Relaxed structures from a DFT study of Co at the coincidence interface of Ru(0001) with N-terminated WC-type TaN(0001)

They can include metastable forms and reference structures, such as a clean host or a free molecule. Learned potentials proposed many of the starting structures, and made any amorphous part.

A periodic cell (CoN52Ru95Ta39, net moment 1.5 μB), relaxed in r2SCAN with the first 42 atoms held:
187
Lattice="10.8172 0 0 -5.4086 9.368 0 -5.4086 3.1227 22.3276" pbc="T T T"
Ta 5.382 3.135 19.034
Ta -2.513 3.827 19.01
Ta 0.411 4.533 19.034
Ta 3.305 5.283 19.022
Ta -4.585 6.02 19.01
Ta -1.65 6.718 19.01
Ta 1.244 7.453 19.029
Ta -6.669 8.159 19.029
Ta -3.723 8.896 19.034
Ta -0.824 9.621 19.022
Ta -8.732 10.321 19.029
Ta -5.82 11.028 19.022
Ta -2.916 11.767 19.061
N -2.916 5.522 20.111
N -0.888 3.342 20.158
N -5.817 4.856 20.158
N -0.02 6.228 20.165
N -4.975 7.676 20.165
N -2.042 8.367 20.158
N -9.161 12.029 20.165
N 2.049 4.13 20.273
N 2.893 6.957 20.268
N 0.831 9.142 20.268
N -7.063 9.834 20.268
N -4.194 10.517 20.273
N -1.194 11.285 20.273
Ru 2.553 5.537 21.945
Ru -0.228 10.146 21.945
Ru -5.663 10.25 21.945
Ru 3.923 3.107 22.012
Ru 1.165 3.283 22.012
Ru -6.988 7.843 22.005
Ru 1.131 7.888 22.005
Ru -8.298 10.202 22.005
Ru -3.017 10.175 22.012
Ru -4.207 3.129 22.051
Ru -1.509 3.239 22.06
Ru -5.596 5.445 22.06
Ru -2.916 5.522 22.095
Ru -0.198 5.599 22.051
Ru -4.342 7.836 22.051
Ru -1.642 7.881 22.06
Ru -2.914 5.522 1.743
Ru -0.218 0.83 1.793
Ru 2.487 0.838 1.804
Ru 5.21 0.834 1.793
Ru 7.917 0.833 1.757
Ru -1.56 3.181 1.755
Ru 1.146 3.186 1.804
Ru 3.85 3.174 1.804
Ru 6.575 3.169 1.761
Ru -0.213 5.547 1.762
Ru 2.492 5.533 1.793
Ru 5.199 5.519 1.755
Ru -4.287 7.849 1.761
Ru -1.564 7.866 1.755
Ru 1.14 7.877 1.757
Ru 3.837 7.854 1.756
Ru -0.2 2.396 3.908
Ru 2.496 2.398 3.934
Ru 5.2 2.398 3.911
Ru 7.915 2.394 3.9
Ru -1.556 4.741 3.873
Ru 1.144 4.739 3.912
Ru 3.842 4.734 3.909
Ru 6.552 4.736 3.873
Ru -2.916 7.085 3.874
Ru -0.209 7.092 3.9
Ru 2.489 7.084 3.914
Ru 5.193 7.076 3.9
Ru -4.264 9.424 3.912
Ru -1.562 9.432 3.908
Ru 1.149 9.43 3.913
Ru 3.852 9.417 3.914
Ru -1.557 3.184 6.047
Ru 6.561 3.182 6.047
Ru -2.911 5.522 6.035
Ru -0.211 5.525 6.047
Ru 5.206 5.519 6.047
Ru -4.264 7.857 6.047
Ru -1.563 7.862 6.047
Ru 1.143 3.188 6.074
Ru 3.858 3.178 6.074
Ru 2.496 5.53 6.068
Ru 1.147 7.867 6.056
Ru 3.846 7.864 6.056
Ru -5.623 10.201 6.067
Ru -2.916 10.199 6.074
Ru -0.199 10.202 6.067
Ru 2.499 10.202 6.056
Ru -0.208 2.392 8.192
Ru 2.498 2.398 8.202
Ru 5.212 2.386 8.2
Ru 7.909 2.394 8.171
Ru 3.847 4.747 8.193
Ru -1.577 4.751 8.16
Ru 1.152 4.754 8.202
Ru 6.574 4.751 8.159
Ru -2.91 7.06 8.16
Ru -0.203 7.085 8.172
Ru 2.498 7.086 8.208
Ru 5.199 7.083 8.173
Ru -4.277 9.422 8.202
Ru -1.551 9.424 8.193
Ru 1.15 9.422 8.208
Ru 3.847 9.421 8.207
Ru 3.889 3.107 10.234
Ru -1.488 3.246 10.23
Ru 1.192 3.246 10.238
Ru 6.624 3.151 10.228
Ru 5.228 5.426 10.231
Ru -0.217 5.595 10.229
Ru -4.319 7.817 10.23
Ru -1.65 7.889 10.231
Ru -2.989 10.21 10.236
Co -2.911 5.521 10.258
Ru 2.532 5.481 10.337
Ru 3.866 7.806 10.296
Ru 1.089 7.879 10.295
Ru -0.258 10.196 10.335
Ru 2.543 10.247 10.294
Ru -5.596 10.254 10.335
N 4.19 1.924 12.02
N 2.056 4.104 12.021
N 2.91 6.949 11.982
N 0.818 9.131 11.983
N -7.063 9.851 11.984
N -4.173 10.536 12.02
N 7.035 2.663 12.11
N -0.882 3.351 12.122
N 5.006 4.846 12.122
N -2.915 5.521 12.113
N -0.005 6.2 12.11
N -4.957 7.7 12.109
N -2.05 8.366 12.121
Ta 2.494 2.399 13.225
Ta -2.516 3.832 13.25
Ta -4.577 6.02 13.249
Ta -1.653 6.71 13.249
Ta 1.251 7.449 13.237
Ta -6.668 8.165 13.237
Ta 2.081 10.317 13.237
Ta 5.385 3.127 13.26
Ta 0.416 4.539 13.26
Ta 3.31 5.283 13.25
Ta -3.73 8.898 13.258
Ta -0.826 9.616 13.25
Ta -5.822 11.031 13.25
N -3.754 2.635 14.736
N -0.836 3.342 14.742
N 2.073 4.072 14.727
N 4.974 4.809 14.742
N -2.916 5.521 14.741
N 0.004 6.239 14.736
N 2.903 6.965 14.71
N -4.997 7.691 14.736
N -2.069 8.412 14.741
N 0.834 9.129 14.71
N -7.075 9.838 14.71
N -4.155 10.566 14.726
N -1.256 11.293 14.727
Ta 2.493 2.399 16.143
Ta 5.399 3.123 16.141
Ta -2.501 3.835 16.134
Ta 0.413 4.553 16.141
Ta 3.319 5.281 16.137
Ta -4.584 6.006 16.133
Ta -1.662 6.724 16.133
Ta 1.245 7.444 16.134
Ta -6.661 8.163 16.134
Ta -3.742 8.888 16.14
Ta -0.832 9.61 16.137
Ta 2.077 10.325 16.134
Ta -5.825 11.041 16.137
N -3.75 2.634 17.537
N -0.833 3.341 17.535
N 4.972 4.808 17.534
N -2.916 5.522 17.518
N 0.002 6.243 17.537
N -4.999 7.688 17.537
N -2.069 8.415 17.534
N 2.07 4.071 17.56
N 2.899 6.964 17.555
N 0.835 9.133 17.555
N -7.073 9.836 17.555
N -4.153 10.565 17.56
N -1.257 11.296 17.559

A periodic cell (CoN52Ru95Ta39, net moment 2.3 μB), relaxed in r2SCAN with the first 42 atoms held:
187
Lattice="10.8172 0 0 -5.4086 9.368 0 -5.4086 3.1227 22.3276" pbc="T T T"
Ta 5.382 3.135 19.034
Ta -2.513 3.827 19.01
Ta 0.411 4.533 19.034
Ta 3.305 5.283 19.022
Ta -4.585 6.02 19.01
Ta -1.65 6.718 19.01
Ta 1.244 7.453 19.029
Ta -6.669 8.159 19.029
Ta -3.723 8.896 19.034
Ta -0.824 9.621 19.022
Ta -8.732 10.321 19.029
Ta -5.82 11.028 19.022
Ta -2.916 11.767 19.061
N -2.916 5.522 20.111
N -0.888 3.342 20.158
N -5.817 4.856 20.158
N -0.02 6.228 20.165
N -4.975 7.676 20.165
N -2.042 8.367 20.158
N -9.161 12.029 20.165
N 2.049 4.13 20.273
N 2.893 6.957 20.268
N 0.831 9.142 20.268
N -7.063 9.834 20.268
N -4.194 10.517 20.273
N -1.194 11.285 20.273
Ru 2.553 5.537 21.945
Ru -0.228 10.146 21.945
Ru -5.663 10.25 21.945
Ru 3.923 3.107 22.012
Ru 1.165 3.283 22.012
Ru -6.988 7.843 22.005
Ru 1.131 7.888 22.005
Ru -8.298 10.202 22.005
Ru -3.017 10.175 22.012
Ru -4.207 3.129 22.051
Ru -1.509 3.239 22.06
Ru -5.596 5.445 22.06
Ru -2.916 5.522 22.095
Ru -0.198 5.599 22.051
Ru -4.342 7.836 22.051
Ru -1.642 7.881 22.06
Ru -2.916 5.523 1.738
Ru -0.22 0.832 1.796
Ru 2.486 0.839 1.803
Ru 5.208 0.836 1.792
Ru 7.915 0.834 1.754
Ru -1.56 3.182 1.754
Ru 1.144 3.187 1.802
Ru 3.848 3.174 1.803
Ru 6.574 3.17 1.763
Ru -0.214 5.548 1.761
Ru 2.491 5.534 1.791
Ru 5.198 5.519 1.756
Ru -4.288 7.85 1.759
Ru -1.567 7.867 1.754
Ru 1.139 7.879 1.754
Ru 3.835 7.855 1.752
Ru -0.202 2.398 3.907
Ru 2.492 2.399 3.939
Ru 5.197 2.4 3.91
Ru 7.914 2.394 3.897
Ru -1.56 4.744 3.869
Ru 1.141 4.742 3.909
Ru 3.839 4.736 3.908
Ru 6.551 4.738 3.872
Ru -2.919 7.087 3.87
Ru -0.21 7.096 3.886
Ru 2.486 7.087 3.909
Ru 5.19 7.079 3.893
Ru -4.268 9.427 3.91
Ru -1.565 9.436 3.905
Ru 1.146 9.433 3.909
Ru 3.85 9.418 3.913
Ru -1.559 3.185 6.042
Ru 6.559 3.18 6.048
Ru -2.916 5.525 6.023
Ru -0.214 5.534 6.046
Ru 5.199 5.524 6.045
Ru -4.273 7.862 6.047
Ru -1.565 7.867 6.04
Ru 1.14 3.19 6.071
Ru 3.849 3.18 6.074
Ru 2.491 5.536 6.064
Ru 1.144 7.873 6.053
Ru 3.84 7.865 6.051
Ru -5.624 10.205 6.075
Ru -2.919 10.206 6.073
Ru -0.203 10.208 6.065
Ru 2.495 10.204 6.052
Ru 6.553 4.741 8.144
Ru -1.565 4.751 8.143
Ru -2.917 7.084 8.139
Ru -0.207 2.388 8.191
Ru 2.482 2.398 8.217
Ru 5.204 2.391 8.197
Ru 7.913 2.389 8.169
Ru 3.838 4.75 8.186
Ru 1.144 4.761 8.197
Ru -0.205 7.099 8.163
Ru 2.492 7.095 8.209
Ru 5.188 7.088 8.166
Ru -4.292 9.438 8.2
Ru -1.556 9.434 8.184
Ru 1.144 9.435 8.207
Ru 3.859 9.427 8.206
Ru 3.88 3.119 10.23
Ru 6.631 3.139 10.225
Ru -1.486 3.243 10.226
Ru 5.208 5.425 10.226
Ru -2.917 5.528 10.184
Ru -0.219 5.625 10.22
Ru -4.338 7.816 10.223
Ru -1.659 7.908 10.218
Ru 1.191 3.287 10.263
Ru 2.518 5.5 10.312
Ru 3.863 7.806 10.305
Ru 1.086 7.895 10.293
Ru -3.026 10.221 10.274
Ru -0.29 10.211 10.339
Ru 2.574 10.251 10.3
Co -5.623 10.264 10.373
N 4.195 1.918 12.019
N 2.051 4.096 12.03
N 2.907 6.948 11.986
N 0.819 9.128 11.981
N -7.069 9.843 11.979
N -4.189 10.55 11.997
N 7.032 2.662 12.113
N -0.875 3.343 12.117
N 5.003 4.849 12.125
N -0.015 6.189 12.119
N -4.962 7.706 12.107
N -2.048 8.364 12.122
N -2.916 5.519 12.16
Ta 2.494 2.392 13.225
Ta 1.249 7.447 13.236
Ta -6.674 8.163 13.237
Ta -3.73 8.903 13.247
Ta 2.082 10.315 13.236
Ta -5.83 11.026 13.242
Ta 5.382 3.128 13.263
Ta -2.514 3.824 13.261
Ta 0.416 4.533 13.265
Ta 3.309 5.282 13.253
Ta -4.584 6.023 13.26
Ta -1.651 6.715 13.265
Ta -0.823 9.612 13.252
N -3.754 2.634 14.738
N -0.837 3.341 14.743
N 2.074 4.069 14.728
N 4.973 4.81 14.745
N 0.003 6.238 14.741
N 2.902 6.963 14.712
N -4.998 7.691 14.736
N -2.068 8.412 14.743
N 0.834 9.126 14.711
N -7.076 9.836 14.711
N -4.155 10.563 14.722
N -1.256 11.292 14.728
N -2.917 5.521 14.755
Ta 2.493 2.397 16.142
Ta 5.399 3.122 16.142
Ta -2.501 3.834 16.138
Ta 0.413 4.552 16.143
Ta 3.318 5.28 16.138
Ta -4.584 6.006 16.137
Ta -1.663 6.723 16.138
Ta 1.245 7.443 16.135
Ta -6.662 8.163 16.134
Ta -3.743 8.888 16.138
Ta -0.832 9.609 16.138
Ta 2.077 10.324 16.134
Ta -5.825 11.04 16.134
N -3.751 2.633 17.538
N -0.833 3.339 17.535
N 4.971 4.808 17.535
N -2.917 5.521 17.521
N 0.002 6.242 17.539
N -4.999 7.688 17.537
N -2.07 8.416 17.535
N 2.071 4.07 17.56
N 2.899 6.963 17.555
N 0.835 9.132 17.555
N -7.072 9.836 17.554
N -4.153 10.564 17.559
N -1.258 11.296 17.56

A periodic cell (CoN52Ru95Ta39, net moment 2.4 μB), relaxed in r2SCAN with the first 42 atoms held:
187
Lattice="10.8172 0 0 -5.4086 9.368 0 -5.4086 3.1227 22.3276" pbc="T T T"
Ta 5.382 3.135 19.034
Ta -2.513 3.827 19.01
Ta 0.411 4.533 19.034
Ta 3.305 5.283 19.022
Ta -4.585 6.02 19.01
Ta -1.65 6.718 19.01
Ta 1.244 7.453 19.029
Ta -6.669 8.159 19.029
Ta -3.723 8.896 19.034
Ta -0.824 9.621 19.022
Ta -8.732 10.321 19.029
Ta -5.82 11.028 19.022
Ta -2.916 11.767 19.061
N -2.916 5.522 20.111
N -0.888 3.342 20.158
N -5.817 4.856 20.158
N -0.02 6.228 20.165
N -4.975 7.676 20.165
N -2.042 8.367 20.158
N -9.161 12.029 20.165
N 2.049 4.13 20.273
N 2.893 6.957 20.268
N 0.831 9.142 20.268
N -7.063 9.834 20.268
N -4.194 10.517 20.273
N -1.194 11.285 20.273
Ru 2.553 5.537 21.945
Ru -0.228 10.146 21.945
Ru -5.663 10.25 21.945
Ru 3.923 3.107 22.012
Ru 1.165 3.283 22.012
Ru -6.988 7.843 22.005
Ru 1.131 7.888 22.005
Ru -8.298 10.202 22.005
Ru -3.017 10.175 22.012
Ru -4.207 3.129 22.051
Ru -1.509 3.239 22.06
Ru -5.596 5.445 22.06
Ru -2.916 5.522 22.095
Ru -0.198 5.599 22.051
Ru -4.342 7.836 22.051
Ru -1.642 7.881 22.06
Ru -2.915 5.523 1.737
Ru -0.221 0.832 1.792
Ru 2.487 0.839 1.801
Ru 5.209 0.835 1.792
Ru 7.917 0.833 1.755
Ru -1.559 3.183 1.758
Ru 1.145 3.188 1.802
Ru 3.849 3.175 1.802
Ru 6.574 3.171 1.761
Ru -0.213 5.549 1.762
Ru 2.491 5.535 1.791
Ru 5.198 5.52 1.755
Ru -4.288 7.851 1.764
Ru -1.566 7.868 1.755
Ru 1.141 7.88 1.758
Ru 3.835 7.857 1.756
Ru -0.201 2.398 3.906
Ru 2.494 2.401 3.933
Ru 5.199 2.402 3.908
Ru 7.912 2.396 3.889
Ru -1.557 4.745 3.869
Ru 1.142 4.743 3.908
Ru 3.84 4.737 3.908
Ru 6.551 4.739 3.87
Ru -2.919 7.089 3.87
Ru -0.208 7.098 3.887
Ru 2.489 7.088 3.912
Ru 5.188 7.079 3.889
Ru -4.266 9.429 3.909
Ru -1.564 9.436 3.907
Ru 1.149 9.436 3.913
Ru 3.85 9.42 3.918
Ru -1.558 3.188 6.045
Ru 6.56 3.185 6.046
Ru -2.914 5.527 6.021
Ru -0.212 5.535 6.041
Ru 5.202 5.525 6.047
Ru -4.271 7.864 6.047
Ru -1.564 7.868 6.04
Ru 2.512 10.198 6.05
Ru 1.14 3.193 6.072
Ru 3.856 3.184 6.068
Ru 2.494 5.536 6.066
Ru 1.145 7.873 6.055
Ru 3.838 7.885 6.051
Ru -5.637 10.199 6.056
Ru -2.92 10.204 6.072
Ru -0.203 10.209 6.066
Ru 6.558 4.745 8.143
Ru -1.559 4.753 8.142
Ru -2.917 7.086 8.143
Ru -0.217 2.383 8.186
Ru 2.498 2.41 8.194
Ru 5.208 2.394 8.194
Ru 7.92 2.387 8.159
Ru 3.843 4.75 8.192
Ru 1.15 4.763 8.194
Ru -0.204 7.098 8.162
Ru 2.498 7.106 8.204
Ru 5.182 7.104 8.166
Ru -4.302 9.426 8.191
Ru -1.554 9.432 8.188
Ru 1.161 9.43 8.2
Co 3.848 9.426 8.201
Ru 3.886 3.113 10.232
Ru 6.639 3.137 10.217
Ru -1.483 3.248 10.22
Ru 1.191 3.255 10.227
Ru 5.221 5.433 10.229
Ru -2.912 5.527 10.19
Ru -0.213 5.618 10.221
Ru -4.334 7.824 10.224
Ru -1.652 7.905 10.224
Ru -2.989 10.219 10.212
Ru 2.527 5.489 10.334
Ru 3.85 7.83 10.295
Ru 1.084 7.902 10.282
Ru -0.269 10.205 10.336
Ru 2.572 10.237 10.264
Ru -5.594 10.267 10.38
N 4.192 1.921 12.018
N 2.054 4.098 12.015
N 2.924 6.943 11.978
N 0.816 9.128 11.984
N -7.054 9.839 11.966
N -4.194 10.527 12.011
N 7.025 2.671 12.114
N -0.884 3.351 12.126
N 5.007 4.841 12.122
N -0.012 6.189 12.117
N -4.954 7.694 12.114
N -2.051 8.357 12.127
N -2.915 5.52 12.162
Ta 2.491 2.393 13.218
Ta 3.309 5.28 13.25
Ta 1.252 7.446 13.232
Ta -6.668 8.16 13.24
Ta -0.826 9.611 13.249
Ta 2.081 10.312 13.228
Ta 5.379 3.123 13.264
Ta -2.515 3.819 13.259
Ta 0.418 4.532 13.264
Ta -4.585 6.019 13.262
Ta -1.648 6.711 13.266
Ta -3.732 8.896 13.259
Ta -5.827 11.029 13.255
N -3.755 2.629 14.737
N -0.837 3.338 14.746
N 2.072 4.067 14.727
N 4.972 4.808 14.744
N 0.005 6.237 14.739
N 2.902 6.962 14.71
N -4.998 7.689 14.739
N -2.068 8.41 14.745
N 0.835 9.126 14.708
N -7.078 9.835 14.71
N -4.157 10.563 14.725
N -1.259 11.29 14.726
N -2.916 5.519 14.756
Ta 2.492 2.396 16.141
Ta 5.397 3.12 16.142
Ta -2.502 3.832 16.138
Ta 0.413 4.551 16.143
Ta 3.318 5.279 16.137
Ta -4.585 6.004 16.138
Ta -1.662 6.722 16.139
Ta 1.245 7.442 16.133
Ta -6.663 8.162 16.135
Ta -3.743 8.887 16.142
Ta -0.833 9.608 16.137
Ta 2.076 10.322 16.133
Ta -5.826 11.039 16.139
N -3.752 2.632 17.538
N -0.834 3.339 17.536
N 4.97 4.806 17.535
N -2.916 5.52 17.521
N 0.003 6.241 17.538
N -5 7.687 17.538
N -2.069 8.415 17.535
N 2.07 4.069 17.559
N 2.898 6.962 17.555
N 0.835 9.131 17.554
N -7.074 9.835 17.555
N -4.153 10.564 17.56
N -1.258 11.295 17.559

A slab (CoN52Ru96Ta39, net moment 2.4 μB), relaxed in r2SCAN with the first 42 atoms held:
188
Lattice="10.8172 0 0 -5.4086 9.368 0 0 0 33.39" pbc="T T F"
Ta 4.583 0.255 13.347
Ta -0.413 1.661 13.347
Ta 8.302 3.828 13.335
Ta 3.303 5.285 13.347
Ta 6.23 6.021 13.335
Ta -1.652 6.719 13.335
Ta 7.492 0.954 13.354
Ta 2.491 2.4 13.387
Ta 5.381 3.136 13.359
Ta 0.409 4.535 13.359
Ta 1.243 7.454 13.354
Ta 4.147 8.16 13.354
Ta -3.725 8.898 13.359
N -2.918 5.523 14.436
N 7.064 2.662 14.49
N -0.89 3.343 14.483
N 4.998 4.857 14.483
N -0.022 6.229 14.49
N 5.84 7.677 14.49
N -2.044 8.369 14.483
N 9.161 0.468 14.593
N 1.214 1.15 14.598
N 4.213 1.919 14.598
N 2.047 4.132 14.598
N 2.891 6.958 14.593
N 0.83 9.143 14.593
Ru 2.39 0.808 16.337
Ru 5.179 0.779 16.27
Ru 7.926 0.835 16.33
Ru -0.256 0.883 16.27
Ru 3.921 3.108 16.337
Ru 1.163 3.284 16.337
Ru 2.551 5.538 16.27
Ru 3.827 7.844 16.33
Ru 1.129 7.889 16.33
Ru 6.608 3.131 16.376
Ru -1.511 3.24 16.385
Ru 5.219 5.446 16.385
Ru -2.918 5.523 16.42
Ru -0.2 5.601 16.376
Ru -4.344 7.837 16.376
Ru -1.644 7.882 16.385
Co 2.906 0.724 5.557
N 1.264 1.194 6.446
N 4.136 1.908 6.446
N -2.089 8.43 6.438
N 9.157 0.463 6.491
N 7.054 2.634 6.49
N -0.826 3.361 6.49
N 2.065 4.088 6.518
N 4.967 4.806 6.487
N -2.92 5.539 6.482
N 0.006 6.264 6.487
N 2.909 6.967 6.498
N 5.825 7.68 6.511
N 0.83 9.136 6.514
Ta 7.495 0.978 7.497
Ta -0.419 1.682 7.51
Ta 5.399 3.12 7.51
Ta 8.314 3.841 7.5
Ta 0.389 4.562 7.498
Ta 3.322 5.272 7.49
Ta 6.245 5.983 7.486
Ta -1.669 6.725 7.498
Ta 1.239 7.451 7.487
Ta 4.167 8.17 7.488
Ta 4.59 0.235 7.592
Ta 2.485 2.421 7.6
Ta -3.763 8.876 7.592
N 9.15 0.489 9.088
N 1.25 1.2 9.087
N 4.151 1.919 9.087
N 7.061 2.64 9.088
N -0.835 3.352 9.089
N 2.079 4.068 9.111
N 4.992 4.793 9.084
N -2.913 5.523 9.08
N -0.013 6.236 9.083
N 2.905 6.964 9.084
N 5.823 7.698 9.1
N -2.085 8.412 9.078
N 0.819 9.127 9.103
Ta 4.574 0.241 10.48
Ta 7.484 0.959 10.464
Ta -0.42 1.678 10.465
Ta 2.491 2.402 10.496
Ta 5.402 3.123 10.465
Ta 8.315 3.839 10.453
Ta 0.41 4.558 10.465
Ta 3.321 5.283 10.464
Ta 6.234 6.005 10.452
Ta -1.668 6.723 10.451
Ta 1.242 7.442 10.462
Ta 4.153 8.166 10.463
Ta -3.748 8.887 10.48
N -2.919 5.523 11.844
N 9.152 0.469 11.887
N 1.251 1.198 11.898
N 4.154 1.931 11.898
N 7.067 2.637 11.867
N -0.835 3.345 11.864
N 2.068 4.078 11.897
N 4.972 4.809 11.863
N -0.003 6.245 11.866
N 2.897 6.965 11.887
N 5.813 7.684 11.87
N -2.072 8.412 11.868
N 0.835 9.132 11.891
Ru 1.136 1.635 18.403
Ru 3.83 1.611 18.403
Ru 6.527 1.604 18.411
Ru 9.247 1.621 18.406
Ru -0.201 3.958 18.439
Ru 2.504 3.956 18.403
Ru 5.185 3.953 18.439
Ru 1.161 6.295 18.411
Ru 3.846 6.306 18.406
Ru -0.213 8.642 18.406
Ru 2.49 8.646 18.39
Ru -2.922 8.659 18.439
Ru 5.191 8.67 18.411
Ru 7.893 3.961 18.452
Ru -1.562 6.298 18.452
Ru 6.549 6.31 18.452
Ru -0.216 0.848 20.541
Ru 5.187 0.832 20.542
Ru 7.896 0.84 20.529
Ru 2.5 5.519 20.542
Ru 1.138 7.861 20.53
Ru 3.845 7.866 20.53
Ru 2.482 0.841 20.565
Ru -1.567 3.186 20.558
Ru 1.146 3.185 20.566
Ru 3.843 3.171 20.566
Ru 6.55 3.175 20.559
Ru -2.918 5.523 20.572
Ru -0.211 5.528 20.559
Ru 5.2 5.52 20.559
Ru -4.277 7.865 20.559
Ru -1.57 7.861 20.558
Ru 1.136 1.619 22.712
Ru 3.843 1.619 22.712
Ru 6.547 1.616 22.706
Ru 9.249 1.616 22.703
Ru -0.214 3.961 22.706
Ru 2.489 3.964 22.712
Ru 5.193 3.961 22.706
Ru 7.897 3.96 22.71
Ru -1.565 6.305 22.711
Ru 1.139 6.307 22.706
Ru 3.838 6.307 22.702
Ru 6.544 6.306 22.71
Ru -2.919 8.647 22.706
Ru -0.211 8.647 22.703
Ru 2.489 8.646 22.693
Ru 5.19 8.647 22.706
Ru -0.218 0.839 24.835
Ru 2.487 0.839 24.841
Ru 5.193 0.838 24.835
Ru 7.897 0.837 24.835
Ru -1.567 3.18 24.838
Ru 1.136 3.181 24.84
Ru 3.84 3.18 24.84
Ru 6.543 3.18 24.839
Ru -2.921 5.523 24.841
Ru -0.215 5.523 24.839
Ru 2.488 5.524 24.835
Ru 5.19 5.522 24.838
Ru -4.274 7.866 24.839
Ru -1.568 7.867 24.838
Ru 1.137 7.866 24.835
Ru 3.838 7.865 24.835
Ru 1.138 1.621 26.887
Ru 3.84 1.621 26.887
Ru 6.547 1.618 26.884
Ru 9.249 1.619 26.884
Ru -0.214 3.963 26.884
Ru 2.488 3.961 26.887
Ru 5.192 3.96 26.883
Ru 7.898 3.96 26.881
Ru -1.566 6.305 26.882
Ru 1.137 6.307 26.884
Ru 3.84 6.304 26.884
Ru 6.543 6.304 26.882
Ru -2.922 8.648 26.884
Ru -0.215 8.647 26.884
Ru 2.488 8.646 26.882
Ru 5.19 8.645 26.884
